Relaxed structures: MgAuIn

Films of MgAuIn with (110) faces were cut to different thicknesses. Each has the bulk's composition, and bare surfaces. The in-plane lattice was held at the bulk's, and all atoms relaxed.

MgAuIn (F-43m), relaxed in r2SCAN+SOC:
{"group": "F-43m", "cell": {"a": 6.434}, "sites": [["Au", "4c", 0.25, 0.25, 0.25], ["In", "4b", 0, 0, 0.5], ["Mg", "4a", 0, 0, 0]]}

The (110) surface of MgAuIn (F-43m), 4.5 Å film, relaxed in r2SCAN:
6
Lattice="6.4501 0 0 0 4.5609 0 0 0 15.2735" pbc="T T F"
In 0.015 2.28 6.322
Mg 3.248 2.28 6.505
Au 4.8 0 6.621
Au 1.575 2.28 8.653
Mg 0.023 0 8.768
In 3.24 0 8.951

The (110) surface of MgAuIn (F-43m), 4.5 Å film, relaxed in PBEsol:
6
Lattice="6.4245 0 0 0 4.5428 0 0 0 15.2735" pbc="T T F"
In 0.004 2.271 6.374
Mg 3.238 2.271 6.529
Au 4.789 0 6.597
Mg 0.025 0 8.745
Au 1.577 2.271 8.677
In 3.216 0 8.9

The (110) surface of MgAuIn (F-43m), 4.5 Å film, relaxed in r2SCAN+SOC:
6
Lattice="6.4343 0 0 0 4.5498 0 0 0 15.2735" pbc="T T F"
In 0 2.275 6.349
Mg 3.25 2.275 6.524
Au 4.792 0 6.631
Au 1.575 2.275 8.643
Mg 0.033 0 8.749
In 3.217 0 8.925

The (110) surface of MgAuIn (F-43m), 6.8 Å film, relaxed in r2SCAN:
9
Lattice="6.4501 0 0 0 4.5609 0 0 0 17.5471" pbc="T T F"
In 0.03 2.28 6.377
Au 4.86 0 6.594
Mg 3.283 2.28 6.662
In 3.107 0 8.774
Mg 6.447 0 8.774
Au 1.512 2.28 8.774
Mg 3.283 2.28 10.885
Au 4.86 0 10.953
In 0.03 2.28 11.17

The (110) surface of MgAuIn (F-43m), 6.8 Å film, relaxed in PBEsol:
9
Lattice="6.4245 0 0 0 4.5428 0 0 0 17.5471" pbc="T T F"
In 0.022 2.271 6.403
Au 4.839 0 6.584
Mg 3.263 2.271 6.646
In 3.114 0 8.774
Mg 6.421 0 8.774
Au 1.52 2.271 8.774
Mg 3.263 2.271 10.901
Au 4.839 0 10.963
In 0.022 2.271 11.145

The (110) surface of MgAuIn (F-43m), 6.8 Å film, relaxed in r2SCAN+SOC:
9
Lattice="6.4343 0 0 0 4.5498 0 0 0 17.5471" pbc="T T F"
In 0.009 2.275 6.406
Au 4.849 0 6.605
Mg 3.277 2.275 6.663
Mg 0.008 0 8.774
In 3.11 0 8.774
Au 1.523 2.275 8.774
Au 4.849 0 10.942
Mg 3.277 2.275 10.884
In 0.009 2.275 11.141

The (110) surface of MgAuIn (F-43m), 9.1 Å film, relaxed in r2SCAN:
12
Lattice="6.4501 0 0 0 4.5609 0 0 0 19.8206" pbc="T T F"
In 6.448 2.28 6.373
Au 4.908 0 6.603
Mg 3.361 2.28 6.708
Au 1.518 2.28 8.691
In 3.155 0 8.819
Mg 6.411 0 8.859
Mg 3.186 2.28 10.961
In 6.38 2.28 11.002
Au 4.743 0 11.13
Mg 0.136 0 13.113
Au 1.683 2.28 13.218
In 3.223 0 13.448

The (110) surface of MgAuIn (F-43m), 9.1 Å film, relaxed in PBEsol:
12
Lattice="6.4245 0 0 0 4.5428 0 0 0 19.8206" pbc="T T F"
In 6.419 2.271 6.399
Au 4.885 0 6.599
Mg 3.335 2.271 6.692
Au 1.52 2.271 8.701
In 3.153 0 8.814
Mg 6.387 0 8.857
Mg 3.175 2.271 10.963
In 6.365 2.271 11.007
Au 4.732 0 11.12
Mg 0.123 0 13.129
Au 1.672 2.271 13.222
In 3.206 0 13.421

The (110) surface of MgAuIn (F-43m), 9.1 Å film, relaxed in r2SCAN+SOC:
12
Lattice="6.4343 0 0 0 4.5498 0 0 0 19.8206" pbc="T T F"
In 6.425 2.275 6.401
Au 4.889 0 6.617
Mg 3.344 2.275 6.703
Au 1.524 2.275 8.699
In 3.155 0 8.821
Mg 6.401 0 8.861
Mg 3.184 2.275 10.959
In 6.372 2.275 10.999
Au 4.741 0 11.122
Mg 0.127 0 13.118
Au 1.671 2.275 13.203
In 3.208 0 13.42

The (110) surface of MgAuIn (F-43m), 11.4 Å film, relaxed in r2SCAN:
15
Lattice="6.4501 0 0 0 4.5609 0 0 0 22.0941" pbc="T T F"
In 0.004 2.28 6.404
Au 4.881 0 6.587
Mg 3.316 2.28 6.623
Au 1.573 2.28 8.718
In 3.179 0 8.81
Mg 6.449 0 8.836
Au 4.8 0 11.047
Mg 3.178 2.28 11.047
In 6.434 2.28 11.047
In 3.179 0 13.284
Mg 6.449 0 13.258
Au 1.573 2.28 13.376
Au 4.881 0 15.507
Mg 3.316 2.28 15.471
In 0.004 2.28 15.69

The (110) surface of MgAuIn (F-43m), 11.4 Å film, relaxed in PBEsol:
15
Lattice="6.4245 0 0 0 4.5428 0 0 0 22.0941" pbc="T T F"
In 6.422 2.271 6.436
Au 4.859 0 6.588
Mg 3.295 2.271 6.623
Au 1.571 2.271 8.732
In 3.173 0 8.811
Mg 6.423 0 8.836
Au 4.785 0 11.047
Mg 3.169 2.271 11.047
In 6.412 2.271 11.047
In 3.173 0 13.283
Mg 6.423 0 13.258
Au 1.571 2.271 13.362
Au 4.859 0 15.506
Mg 3.295 2.271 15.471
In 6.422 2.271 15.658

The (110) surface of MgAuIn (F-43m), 11.4 Å film, relaxed in r2SCAN+SOC:
15
Lattice="6.4343 0 0 0 4.5498 0 0 0 22.0941" pbc="T T F"
In -0.001 2.275 6.43
Au 4.872 0 6.601
Mg 3.312 2.275 6.647
Au 1.569 2.275 8.732
In 3.171 0 8.812
Mg 6.433 0 8.843
Au 4.786 0 11.047
Mg 3.172 2.275 11.047
In 6.414 2.275 11.047
In 3.171 0 13.282
Mg 6.433 0 13.252
Au 1.569 2.275 13.362
Mg 3.312 2.275 15.448
Au 4.872 0 15.493
In -0.001 2.275 15.664
